Relaxed structures from a DFT study of the Hf vacancy on Si-terminated C49 HfSi2(021)

They can include metastable forms and reference structures, such as a clean host or a free molecule. Learned potentials proposed many of the starting structures, and made any amorphous part.

A slab (Hf29Si60), relaxed in r2SCAN with the first 35 atoms held:
89
Lattice="9.1402 -8.1532 0 9.1402 8.1532 0 0 0 24" pbc="T T F"
Si 7.312 -5.188 6.5
Si 10.968 -5.188 6.5
Si 5.484 2.965 6.5
Si 9.14 2.965 6.5
Si 12.796 2.965 6.5
Si 1.828 -0.414 6.848
Si 5.484 -0.414 6.848
Si 9.14 -0.414 6.848
Si 12.796 -0.414 6.848
Si 16.452 -0.414 6.848
Hf 5.484 -3.113 7.535
Hf 9.14 -3.113 7.535
Hf 12.796 -3.113 7.535
Hf 7.312 5.04 7.535
Hf 10.968 5.04 7.535
Hf 9.14 -6.688 7.786
Hf 3.656 1.466 7.786
Hf 7.312 1.466 7.786
Hf 10.968 1.466 7.786
Hf 14.624 1.466 7.786
Si 3.656 -1.234 8.474
Si 7.312 -1.234 8.474
Si 10.968 -1.233 8.474
Si 14.624 -1.233 8.474
Si 9.14 6.92 8.474
Si 7.312 -4.613 8.822
Si 10.968 -4.613 8.822
Si 5.484 3.54 8.822
Si 9.14 3.54 8.822
Si 12.796 3.54 8.822
Si 1.828 1.339 9.758
Si 5.484 1.339 9.758
Si 9.14 1.339 9.758
Si 12.796 1.339 9.758
Si 16.452 1.339 9.758
Si 5.466 -2.051 10.122
Si 9.141 -2.048 10.123
Si 12.819 -2.043 10.11
Si 7.312 6.106 10.129
Si 10.971 6.105 10.133
Hf 9.134 -4.753 10.736
Hf 5.498 -4.762 10.785
Hf 12.784 -4.76 10.797
Hf 7.313 3.404 10.786
Hf 10.966 3.412 10.784
Hf 3.655 -0.162 11.11
Hf 7.312 -0.163 11.092
Hf 14.633 -0.156 11.102
Hf 10.974 -0.144 11.073
Hf 9.14 8.007 11.101
Si 7.304 -2.866 11.728
Si 14.621 -2.858 11.735
Si 10.968 -2.845 11.72
Si 3.675 -2.872 11.753
Si 9.148 5.304 11.751
Si 5.487 1.921 12.11
Si 9.141 1.944 12.109
Si 12.791 1.935 12.103
Si 7.389 -6.206 12.151
Si 10.873 -6.184 12.179
Si 12.772 -0.241 13.045
Si 5.519 -0.251 13.072
Si 1.792 -0.165 13.1
Si 9.148 -0.224 13.058
Si 16.481 -0.147 13.116
Si 9.181 -3.742 13.202
Si 5.456 -3.707 13.421
Si 7.312 4.452 13.449
Si 12.821 -3.705 13.459
Si 10.959 4.451 13.461
Hf 3.688 1.677 14.101
Hf 7.315 1.716 14.099
Hf 10.972 1.719 14.085
Hf 14.556 1.673 14.084
Hf 3.668 -1.779 14.304
Hf 7.392 -1.828 14.282
Hf 10.955 -1.785 14.258
Hf 14.621 -1.781 14.284
Hf 9.128 6.412 14.34
Si 10.902 -4.671 14.801
Si 5.487 3.753 14.965
Si 9.133 3.758 14.964
Si 12.819 3.752 14.961
Si 5.531 -0.063 15.388
Si 1.819 -0.012 15.407
Si 9.146 0.038 15.374
Si 12.785 -0.043 15.36
Si 16.417 0.076 15.428
Si 9.042 -3.623 15.554

A slab (Hf29Si60), relaxed in r2SCAN with the first 35 atoms held:
89
Lattice="9.1402 -8.1532 0 9.1402 8.1532 0 0 0 24" pbc="T T F"
Si 7.312 -5.188 6.5
Si 10.968 -5.188 6.5
Si 5.484 2.965 6.5
Si 9.14 2.965 6.5
Si 12.796 2.965 6.5
Si 1.828 -0.414 6.848
Si 5.484 -0.414 6.848
Si 9.14 -0.414 6.848
Si 12.796 -0.414 6.848
Si 16.452 -0.414 6.848
Hf 5.484 -3.113 7.535
Hf 9.14 -3.113 7.535
Hf 12.796 -3.113 7.535
Hf 7.312 5.04 7.535
Hf 10.968 5.04 7.535
Hf 9.14 -6.688 7.786
Hf 3.656 1.466 7.786
Hf 7.312 1.466 7.786
Hf 10.968 1.466 7.786
Hf 14.624 1.466 7.786
Si 3.656 -1.234 8.474
Si 7.312 -1.234 8.474
Si 10.968 -1.233 8.474
Si 14.624 -1.233 8.474
Si 9.14 6.92 8.474
Si 7.312 -4.613 8.822
Si 10.968 -4.613 8.822
Si 5.484 3.54 8.822
Si 9.14 3.54 8.822
Si 12.796 3.54 8.822
Si 1.828 1.339 9.758
Si 5.484 1.339 9.758
Si 9.14 1.339 9.758
Si 12.796 1.339 9.758
Si 16.452 1.339 9.758
Si 5.48 -2.051 10.127
Si 9.13 -2.052 10.124
Si 12.796 -2.049 10.124
Si 7.322 6.101 10.123
Si 10.973 6.102 10.127
Hf 12.796 -4.737 10.744
Hf 5.483 -4.754 10.783
Hf 9.149 -4.764 10.777
Hf 7.303 3.389 10.777
Hf 10.969 3.399 10.783
Hf 7.307 -0.161 11.105
Hf 10.966 -0.157 11.093
Hf 14.627 -0.157 11.093
Hf 3.656 -0.146 11.091
Hf 9.146 7.992 11.105
Si 3.656 -2.85 11.734
Si 7.298 -2.859 11.718
Si 10.976 -2.861 11.717
Si 14.617 -2.86 11.717
Si 9.154 5.295 11.718
Si 7.319 -6.216 12.115
Si 9.133 1.937 12.115
Si 12.796 1.934 12.117
Si 11.071 -6.151 12.193
Si 5.381 2.002 12.193
Si 9.147 -0.231 13.07
Si 12.796 -0.238 13.062
Si 16.445 -0.231 13.07
Si 1.874 -0.139 13.096
Si 5.438 -0.139 13.096
Si 12.796 -3.835 13.401
Si 5.477 -3.721 13.443
Si 9.092 -3.711 13.387
Si 7.36 4.443 13.387
Si 10.975 4.432 13.443
Hf 9.143 -6.457 14.101
Hf 7.31 1.696 14.102
Hf 10.968 1.694 14.1
Hf 14.625 1.694 14.1
Hf 3.656 -1.765 14.325
Hf 7.31 -1.786 14.292
Hf 10.99 -1.827 14.296
Hf 14.602 -1.827 14.297
Hf 9.142 6.367 14.292
Si 10.817 -4.426 14.925
Si 5.635 3.728 14.925
Si 7.299 -4.404 14.959
Si 9.153 3.749 14.959
Si 12.796 3.732 14.963
Si 9.151 -0.053 15.388
Si 16.441 -0.052 15.387
Si 1.85 -0.012 15.402
Si 5.462 -0.011 15.402
Si 12.796 -0.036 15.382

A slab (Hf29Si60), relaxed in r2SCAN with the first 35 atoms held:
89
Lattice="9.1402 -8.1532 0 9.1402 8.1532 0 0 0 24" pbc="T T F"
Si 7.312 -5.188 6.5
Si 10.968 -5.188 6.5
Si 5.484 2.965 6.5
Si 9.14 2.965 6.5
Si 12.796 2.965 6.5
Si 1.828 -0.414 6.848
Si 5.484 -0.414 6.848
Si 9.14 -0.414 6.848
Si 12.796 -0.414 6.848
Si 16.452 -0.414 6.848
Hf 5.484 -3.113 7.535
Hf 9.14 -3.113 7.535
Hf 12.796 -3.113 7.535
Hf 7.312 5.04 7.535
Hf 10.968 5.04 7.535
Hf 9.14 -6.688 7.786
Hf 3.656 1.466 7.786
Hf 7.312 1.466 7.786
Hf 10.968 1.466 7.786
Hf 14.624 1.466 7.786
Si 3.656 -1.234 8.474
Si 7.312 -1.234 8.474
Si 10.968 -1.233 8.474
Si 14.624 -1.233 8.474
Si 9.14 6.92 8.474
Si 7.312 -4.613 8.822
Si 10.968 -4.613 8.822
Si 5.484 3.54 8.822
Si 9.14 3.54 8.822
Si 12.796 3.54 8.822
Si 1.828 1.339 9.758
Si 5.484 1.339 9.758
Si 9.14 1.339 9.758
Si 12.796 1.339 9.758
Si 16.452 1.339 9.758
Si 5.463 -2.038 10.122
Si 9.146 -2.038 10.124
Si 12.817 -2.042 10.111
Si 7.307 6.11 10.138
Si 10.967 6.104 10.128
Hf 9.12 -4.761 10.769
Hf 12.787 -4.757 10.804
Hf 5.494 -4.736 10.794
Hf 7.313 3.408 10.795
Hf 10.977 3.403 10.785
Hf 3.656 -0.158 11.111
Hf 14.613 -0.167 11.108
Hf 7.313 -0.146 11.096
Hf 10.976 -0.149 11.095
Hf 9.143 7.991 11.116
Si 7.28 -2.832 11.725
Si 11 -2.841 11.706
Si 9.135 5.307 11.75
Si 3.668 -2.862 11.753
Si 14.62 -2.851 11.759
Si 7.293 -6.338 11.994
Si 5.493 1.922 12.11
Si 9.154 1.952 12.112
Si 10.889 -6.197 12.171
Si 12.868 1.957 12.161
Si 1.807 -0.169 13.101
Si 5.508 -0.247 13.078
Si 9.149 -0.203 13.08
Si 12.805 -0.151 13.117
Si 9.181 -3.602 13.193
Si 16.431 -0.107 13.204
Si 10.917 4.486 13.404
Si 5.425 -3.739 13.54
Si 12.82 -3.685 13.482
Si 7.3 4.479 13.458
Hf 3.689 1.684 14.09
Hf 7.312 1.741 14.103
Hf 10.969 1.729 14.118
Hf 3.671 -1.786 14.323
Hf 7.371 -1.795 14.287
Hf 10.912 -1.813 14.277
Hf 14.589 -1.738 14.339
Hf 9.134 6.442 14.329
Hf 7.399 -5.415 14.368
Si 10.881 -4.724 14.748
Si 5.492 3.761 14.983
Si 9.13 3.796 14.973
Si 12.56 3.79 15.027
Si 1.811 0.007 15.398
Si 5.527 -0.038 15.396
Si 12.783 0.007 15.42
Si 9.144 0.054 15.396
Si 16.341 0.23 15.496
Si 9.045 -3.635 15.61

A slab (Hf29Si60), relaxed in r2SCAN with the first 35 atoms held:
89
Lattice="9.1402 -8.1532 0 9.1402 8.1532 0 0 0 24" pbc="T T F"
Si 7.312 -5.188 6.5
Si 10.968 -5.188 6.5
Si 5.484 2.965 6.5
Si 9.14 2.965 6.5
Si 12.796 2.965 6.5
Si 1.828 -0.414 6.848
Si 5.484 -0.414 6.848
Si 9.14 -0.414 6.848
Si 12.796 -0.414 6.848
Si 16.452 -0.414 6.848
Hf 5.484 -3.113 7.535
Hf 9.14 -3.113 7.535
Hf 12.796 -3.113 7.535
Hf 7.312 5.04 7.535
Hf 10.968 5.04 7.535
Hf 9.14 -6.688 7.786
Hf 3.656 1.466 7.786
Hf 7.312 1.466 7.786
Hf 10.968 1.466 7.786
Hf 14.624 1.466 7.786
Si 3.656 -1.234 8.474
Si 7.312 -1.234 8.474
Si 10.968 -1.233 8.474
Si 14.624 -1.233 8.474
Si 9.14 6.92 8.474
Si 7.312 -4.613 8.822
Si 10.968 -4.613 8.822
Si 5.484 3.54 8.822
Si 9.14 3.54 8.822
Si 12.796 3.54 8.822
Si 1.828 1.339 9.758
Si 5.484 1.339 9.758
Si 9.14 1.339 9.758
Si 12.796 1.339 9.758
Si 16.452 1.339 9.758
Si 5.508 -2.048 10.128
Si 9.139 -2.038 10.121
Si 12.797 -2.05 10.132
Si 7.311 6.102 10.13
Si 10.95 6.115 10.129
Hf 5.494 -4.771 10.772
Hf 9.134 -4.73 10.782
Hf 12.79 -4.749 10.799
Hf 7.318 3.413 10.8
Hf 10.978 3.411 10.796
Hf 7.274 -0.166 11.122
Hf 10.968 -0.155 11.105
Hf 14.623 -0.157 11.104
Hf 3.667 -0.125 11.062
Hf 9.153 7.991 11.102
Si 3.673 -2.843 11.571
Si 10.958 -2.849 11.748
Si 7.295 -2.858 11.752
Si 14.632 -2.854 11.758
Si 9.167 5.3 11.764
Si 7.346 -6.239 12.1
Si 10.935 -6.212 12.089
Si 9.134 1.92 12.089
Si 12.803 1.933 12.146
Si 5.482 1.951 12.126
Si 9.108 -0.256 13.052
Si 16.48 -0.256 13.055
Si 1.883 -0.248 13.056
Si 12.796 -0.231 13.085
Si 5.401 -0.161 13.203
Si 5.673 -3.861 13.406
Si 9.13 -3.713 13.468
Si 12.794 -3.681 13.469
Si 7.332 4.449 13.47
Si 10.895 4.383 13.474
Si 3.799 -2.565 13.941
Hf 3.599 1.769 14.02
Hf 9.167 -6.419 14.095
Hf 14.719 1.633 14.073
Hf 10.874 1.656 14.069
Hf 7.353 1.775 14.056
Hf 7.301 -1.792 14.324
Hf 14.626 -1.764 14.324
Hf 10.956 -1.742 14.318
Hf 9.148 6.402 14.333
Si 5.488 3.721 14.95
Si 7.354 -4.434 15.026
Si 10.962 -4.374 14.964
Si 9.146 3.75 15.012
Si 4.527 -0.77 15.334
Si 2.035 -0.149 15.359
Si 9.041 -0.014 15.372
Si 16.497 -0.01 15.371
Si 12.791 0.116 15.398

A slab (Hf29Si60), relaxed in r2SCAN with the first 35 atoms held:
89
Lattice="9.1402 -8.1532 0 9.1402 8.1532 0 0 0 24" pbc="T T F"
Si 7.312 -5.188 6.5
Si 10.968 -5.188 6.5
Si 5.484 2.965 6.5
Si 9.14 2.965 6.5
Si 12.796 2.965 6.5
Si 1.828 -0.414 6.848
Si 5.484 -0.414 6.848
Si 9.14 -0.414 6.848
Si 12.796 -0.414 6.848
Si 16.452 -0.414 6.848
Hf 5.484 -3.113 7.535
Hf 9.14 -3.113 7.535
Hf 12.796 -3.113 7.535
Hf 7.312 5.04 7.535
Hf 10.968 5.04 7.535
Hf 9.14 -6.688 7.786
Hf 3.656 1.466 7.786
Hf 7.312 1.466 7.786
Hf 10.968 1.466 7.786
Hf 14.624 1.466 7.786
Si 3.656 -1.234 8.474
Si 7.312 -1.234 8.474
Si 10.968 -1.233 8.474
Si 14.624 -1.233 8.474
Si 9.14 6.92 8.474
Si 7.312 -4.613 8.822
Si 10.968 -4.613 8.822
Si 5.484 3.54 8.822
Si 9.14 3.54 8.822
Si 12.796 3.54 8.822
Si 1.828 1.339 9.758
Si 5.484 1.339 9.758
Si 9.14 1.339 9.758
Si 12.796 1.339 9.758
Si 16.452 1.339 9.758
Si 5.472 -2.044 10.109
Si 9.152 -2.044 10.109
Si 12.804 -2.048 10.13
Si 7.312 6.096 10.131
Si 10.961 6.106 10.13
Hf 5.487 -4.73 10.797
Hf 9.137 -4.73 10.797
Hf 12.8 -4.744 10.786
Hf 7.312 3.387 10.797
Hf 10.964 3.409 10.786
Hf 7.312 -0.151 11.042
Hf 3.678 -0.159 11.118
Hf 10.946 -0.159 11.118
Hf 14.62 -0.164 11.104
Hf 9.145 7.989 11.104
Si 14.633 -2.86 11.737
Si 3.646 -2.843 11.725
Si 10.978 -2.843 11.725
Si 9.132 5.293 11.737
Si 7.312 -2.798 11.758
Si 7.312 -6.211 12.119
Si 10.976 -6.203 12.106
Si 5.483 1.877 12.109
Si 9.142 1.877 12.109
Si 12.789 1.95 12.105
Si 5.618 -0.349 13.091
Si 9.006 -0.349 13.091
Si 1.839 -0.212 13.069
Si 12.785 -0.212 13.069
Si 16.452 -0.225 13.067
Si 5.436 -3.69 13.435
Si 9.188 -3.69 13.436
Si 12.793 -3.714 13.447
Si 10.972 4.439 13.448
Si 7.312 4.427 13.473
Hf 9.156 -6.434 14.083
Hf 3.67 1.723 14.073
Hf 7.312 1.692 14.075
Hf 10.954 1.723 14.073
Hf 14.608 1.719 14.083
Hf 14.62 -1.763 14.307
Hf 3.672 -1.736 14.35
Hf 10.952 -1.735 14.349
Hf 9.144 6.39 14.308
Si 7.312 -4.425 14.717
Si 10.976 -4.385 14.957
Si 5.459 3.746 14.962
Si 9.165 3.746 14.962
Si 12.789 3.768 14.957
Si 5.649 -0.145 15.374
Si 8.976 -0.145 15.374
Si 1.852 0.016 15.387
Si 12.772 0.015 15.386
Si 16.452 0.008 15.381

A slab (Hf29Si60), relaxed in r2SCAN with the first 35 atoms held:
89
Lattice="9.1402 -8.1532 0 9.1402 8.1532 0 0 0 24" pbc="T T F"
Si 7.312 -5.188 6.5
Si 10.968 -5.188 6.5
Si 5.484 2.965 6.5
Si 9.14 2.965 6.5
Si 12.796 2.965 6.5
Si 1.828 -0.414 6.848
Si 5.484 -0.414 6.848
Si 9.14 -0.414 6.848
Si 12.796 -0.414 6.848
Si 16.452 -0.414 6.848
Hf 5.484 -3.113 7.535
Hf 9.14 -3.113 7.535
Hf 12.796 -3.113 7.535
Hf 7.312 5.04 7.535
Hf 10.968 5.04 7.535
Hf 9.14 -6.688 7.786
Hf 3.656 1.466 7.786
Hf 7.312 1.466 7.786
Hf 10.968 1.466 7.786
Hf 14.624 1.466 7.786
Si 3.656 -1.234 8.474
Si 7.312 -1.234 8.474
Si 10.968 -1.233 8.474
Si 14.624 -1.233 8.474
Si 9.14 6.92 8.474
Si 7.312 -4.613 8.822
Si 10.968 -4.613 8.822
Si 5.484 3.54 8.822
Si 9.14 3.54 8.822
Si 12.796 3.54 8.822
Si 1.828 1.339 9.758
Si 5.484 1.339 9.758
Si 9.14 1.339 9.758
Si 12.796 1.339 9.758
Si 16.452 1.339 9.758
Si 5.47 -2.045 10.106
Si 9.14 -2.028 10.083
Si 12.81 -2.046 10.106
Si 7.314 6.098 10.137
Si 10.966 6.098 10.137
Hf 5.476 -4.736 10.792
Hf 9.14 -4.712 10.794
Hf 12.804 -4.736 10.792
Hf 7.318 3.387 10.802
Hf 10.962 3.387 10.803
Hf 3.68 -0.16 11.124
Hf 7.335 -0.153 11.076
Hf 10.946 -0.153 11.075
Hf 14.6 -0.161 11.124
Hf 9.14 7.989 11.106
Si 3.635 -2.847 11.741
Si 7.254 -2.794 11.728
Si 11.026 -2.794 11.728
Si 14.646 -2.848 11.741
Si 9.14 5.293 11.744
Si 7.309 -6.202 12.1
Si 10.971 -6.202 12.1
Si 9.14 1.8 12.122
Si 5.487 1.868 12.107
Si 12.794 1.869 12.106
Si 5.64 -0.362 13.106
Si 12.641 -0.36 13.105
Si 1.832 -0.203 13.071
Si 16.447 -0.203 13.071
Si 9.143 -0.535 13.176
Si 9.14 -3.72 13.251
Si 5.475 -3.676 13.415
Si 12.805 -3.678 13.415
Si 7.305 4.437 13.462
Si 10.974 4.438 13.462
Hf 9.139 -6.406 14.078
Hf 3.666 1.75 14.06
Hf 7.313 1.707 14.079
Hf 10.969 1.709 14.076
Hf 14.614 1.751 14.061
Hf 3.668 -1.719 14.349
Hf 14.611 -1.72 14.348
Hf 9.139 6.414 14.311
Si 7.293 -4.368 14.9
Si 10.988 -4.372 14.9
Si 5.45 3.774 14.946
Si 12.829 3.776 14.946
Si 9.14 3.773 14.955
Si 5.614 -0.093 15.38
Si 12.663 -0.095 15.38
Si 9.148 -0.001 15.434
Si 1.843 0.055 15.38
Si 16.435 0.055 15.38
Hf 9.142 -2.647 15.507

A slab (Hf29Si60), relaxed in r2SCAN with the first 35 atoms held:
89
Lattice="9.1402 -8.1532 0 9.1402 8.1532 0 0 0 24" pbc="T T F"
Si 7.312 -5.188 6.5
Si 10.968 -5.188 6.5
Si 5.484 2.965 6.5
Si 9.14 2.965 6.5
Si 12.796 2.965 6.5
Si 1.828 -0.414 6.848
Si 5.484 -0.414 6.848
Si 9.14 -0.414 6.848
Si 12.796 -0.414 6.848
Si 16.452 -0.414 6.848
Hf 5.484 -3.113 7.535
Hf 9.14 -3.113 7.535
Hf 12.796 -3.113 7.535
Hf 7.312 5.04 7.535
Hf 10.968 5.04 7.535
Hf 9.14 -6.688 7.786
Hf 3.656 1.466 7.786
Hf 7.312 1.466 7.786
Hf 10.968 1.466 7.786
Hf 14.624 1.466 7.786
Si 3.656 -1.234 8.474
Si 7.312 -1.234 8.474
Si 10.968 -1.233 8.474
Si 14.624 -1.233 8.474
Si 9.14 6.92 8.474
Si 7.312 -4.613 8.822
Si 10.968 -4.613 8.822
Si 5.484 3.54 8.822
Si 9.14 3.54 8.822
Si 12.796 3.54 8.822
Si 1.828 1.339 9.758
Si 5.484 1.339 9.758
Si 9.14 1.339 9.758
Si 12.796 1.339 9.758
Si 16.452 1.339 9.758
Si 9.147 -2.05 10.12
Si 5.473 -2.042 10.097
Si 12.82 -2.046 10.109
Si 7.32 6.11 10.129
Si 10.951 6.121 10.111
Hf 9.148 -4.766 10.76
Hf 12.801 -4.76 10.803
Hf 5.475 -4.731 10.787
Hf 7.305 3.412 10.788
Hf 10.97 3.435 10.807
Hf 7.295 -0.168 11.112
Hf 10.962 -0.164 11.085
Hf 14.629 -0.152 11.103
Hf 3.657 -0.147 11.052
Hf 9.156 8.007 11.123
Si 7.318 -2.861 11.735
Si 10.987 -2.862 11.732
Si 14.622 -2.848 11.74
Si 9.132 5.318 11.744
Si 3.687 -2.807 11.822
Si 10.978 -6.284 12.11
Si 5.495 1.851 12.107
Si 9.13 1.946 12.098
Si 12.778 1.933 12.11
Si 7.298 -6.167 12.152
Si 12.766 -0.252 13.049
Si 1.963 -0.353 13.099
Si 5.381 -0.397 13.093
Si 9.134 -0.226 13.068
Si 16.445 -0.189 13.083
Si 9.168 -3.681 13.203
Si 12.845 -3.697 13.44
Si 5.476 -3.646 13.38
Si 7.318 4.451 13.448
Si 10.954 4.475 13.475
Hf 9.186 -6.437 14.068
Hf 3.688 1.671 14.094
Hf 7.312 1.73 14.07
Hf 10.943 1.718 14.064
Hf 14.539 1.686 14.079
Hf 7.366 -1.786 14.339
Hf 10.934 -1.797 14.304
Hf 14.632 -1.752 14.302
Hf 9.126 6.442 14.351
Si 12.814 3.69 14.785
Si 11.046 -4.523 14.933
Si 5.507 3.756 14.975
Si 9.132 3.799 14.965
Si 5.383 -0.169 15.37
Si 1.96 -0.12 15.378
Si 12.753 -0.022 15.361
Si 9.114 0.052 15.386
Si 16.453 0.135 15.395
Si 8.843 -3.904 15.509

A slab (Hf29Si60), relaxed in r2SCAN with the first 35 atoms held:
89
Lattice="9.1402 -8.1532 0 9.1402 8.1532 0 0 0 24" pbc="T T F"
Si 7.312 -5.188 6.5
Si 10.968 -5.188 6.5
Si 5.484 2.965 6.5
Si 9.14 2.965 6.5
Si 12.796 2.965 6.5
Si 1.828 -0.414 6.848
Si 5.484 -0.414 6.848
Si 9.14 -0.414 6.848
Si 12.796 -0.414 6.848
Si 16.452 -0.414 6.848
Hf 5.484 -3.113 7.535
Hf 9.14 -3.113 7.535
Hf 12.796 -3.113 7.535
Hf 7.312 5.04 7.535
Hf 10.968 5.04 7.535
Hf 9.14 -6.688 7.786
Hf 3.656 1.466 7.786
Hf 7.312 1.466 7.786
Hf 10.968 1.466 7.786
Hf 14.624 1.466 7.786
Si 3.656 -1.234 8.474
Si 7.312 -1.234 8.474
Si 10.968 -1.233 8.474
Si 14.624 -1.233 8.474
Si 9.14 6.92 8.474
Si 7.312 -4.613 8.822
Si 10.968 -4.613 8.822
Si 5.484 3.54 8.822
Si 9.14 3.54 8.822
Si 12.796 3.54 8.822
Si 1.828 1.339 9.758
Si 5.484 1.339 9.758
Si 9.14 1.339 9.758
Si 12.796 1.339 9.758
Si 16.452 1.339 9.758
Si 5.485 -2.041 10.089
Si 9.146 -2.046 10.118
Si 12.812 -2.037 10.107
Si 7.302 6.119 10.107
Si 10.961 6.113 10.11
Hf 9.158 -4.761 10.755
Hf 12.8 -4.756 10.806
Hf 5.48 -4.742 10.775
Hf 7.295 3.419 10.786
Hf 10.964 3.406 10.786
Hf 3.655 -0.14 11.039
Hf 7.297 -0.171 11.111
Hf 10.96 -0.15 11.1
Hf 14.631 -0.143 11.109
Hf 9.159 8.002 11.107
Si 10.979 -2.853 11.744
Si 14.617 -2.835 11.74
Si 7.266 -2.883 11.776
Si 9.153 5.297 11.76
Si 3.736 -2.804 11.895
Si 10.973 -6.284 12.103
Si 7.323 -6.19 12.141
Si 5.478 1.83 12.092
Si 9.113 1.947 12.114
Si 12.785 1.955 12.136
Si 1.959 -0.356 13.092
Si 5.345 -0.446 13.077
Si 9.126 -0.235 13.073
Si 12.774 -0.236 13.066
Si 16.49 -0.247 13.073
Si 9.167 -3.677 13.201
Si 10.976 4.506 13.248
Si 5.523 -3.741 13.385
Si 12.839 -3.685 13.448
Si 7.262 4.475 13.402
Hf 14.632 1.657 14.048
Hf 9.191 -6.445 14.07
Hf 3.682 1.672 14.088
Hf 7.246 1.685 14.062
Hf 10.908 1.75 14.09
Hf 7.351 -1.797 14.347
Hf 10.942 -1.766 14.313
Hf 14.621 -1.738 14.303
Hf 9.18 6.384 14.358
Si 11.054 -4.507 14.929
Si 8.885 3.576 14.954
Si 5.52 3.764 14.988
Si 5.366 -0.189 15.353
Si 1.954 -0.078 15.37
Si 9.101 0.062 15.384
Si 12.775 0.106 15.374
Si 16.484 0.094 15.379
Si 8.866 -3.888 15.512
Si 10.984 4.305 15.567

A slab (Hf29Si60), relaxed in r2SCAN with the first 35 atoms held:
89
Lattice="9.1402 -8.1532 0 9.1402 8.1532 0 0 0 24" pbc="T T F"
Si 7.312 -5.188 6.5
Si 10.968 -5.188 6.5
Si 5.484 2.965 6.5
Si 9.14 2.965 6.5
Si 12.796 2.965 6.5
Si 1.828 -0.414 6.848
Si 5.484 -0.414 6.848
Si 9.14 -0.414 6.848
Si 12.796 -0.414 6.848
Si 16.452 -0.414 6.848
Hf 5.484 -3.113 7.535
Hf 9.14 -3.113 7.535
Hf 12.796 -3.113 7.535
Hf 7.312 5.04 7.535
Hf 10.968 5.04 7.535
Hf 9.14 -6.688 7.786
Hf 3.656 1.466 7.786
Hf 7.312 1.466 7.786
Hf 10.968 1.466 7.786
Hf 14.624 1.466 7.786
Si 3.656 -1.234 8.474
Si 7.312 -1.234 8.474
Si 10.968 -1.233 8.474
Si 14.624 -1.233 8.474
Si 9.14 6.92 8.474
Si 7.312 -4.613 8.822
Si 10.968 -4.613 8.822
Si 5.484 3.54 8.822
Si 9.14 3.54 8.822
Si 12.796 3.54 8.822
Si 1.828 1.339 9.758
Si 5.484 1.339 9.758
Si 9.14 1.339 9.758
Si 12.796 1.339 9.758
Si 16.452 1.339 9.758
Si 9.127 -2.062 10.137
Si 12.809 -2.058 10.115
Si 5.484 -2.034 10.089
Si 7.299 6.103 10.101
Si 10.964 6.095 10.127
Hf 9.141 -4.783 10.769
Hf 12.799 -4.777 10.803
Hf 5.458 -4.722 10.784
Hf 7.311 3.393 10.799
Hf 10.971 3.37 10.773
Hf 3.648 -0.111 11.018
Hf 7.294 -0.168 11.109
Hf 10.974 -0.164 11.105
Hf 14.638 -0.172 11.092
Hf 9.147 7.989 11.114
Si 11.009 -2.86 11.707
Si 3.687 -2.735 11.703
Si 9.111 5.304 11.708
Si 7.279 -2.873 11.757
Si 14.629 -2.875 11.757
Si 10.952 -6.295 12.108
Si 5.485 1.827 12.113
Si 9.139 1.926 12.118
Si 7.179 -6.187 12.194
Si 12.898 1.85 12.166
Si 5.342 -0.453 13.051
Si 1.952 -0.349 13.077
Si 9.136 -0.253 13.067
Si 12.82 -0.291 13.092
Si 16.432 -0.203 13.086
Si 9.186 -3.661 13.197
Si 10.79 4.416 13.233
Si 12.845 -3.712 13.436
Si 7.281 4.433 13.453
Hf 13.411 3.973 13.79
Hf 9.097 -6.427 14.063
Hf 3.665 1.635 14.094
Hf 10.961 1.634 14.087
Hf 7.282 1.659 14.085
Si 6.902 -4.693 14.322
Hf 7.371 -1.807 14.334
Hf 10.926 -1.844 14.287
Hf 9.2 6.364 14.324
Hf 14.632 -1.791 14.352
Si 11.048 -4.545 14.972
Si 9.084 3.577 14.959
Si 5.487 3.681 14.987
Si 5.32 -0.31 15.324
Si 1.931 -0.125 15.363
Si 9.129 -0.012 15.387
Si 12.795 0.017 15.394
Si 16.463 -0.006 15.387
Si 11.293 4.182 15.521
Si 8.844 -3.91 15.563
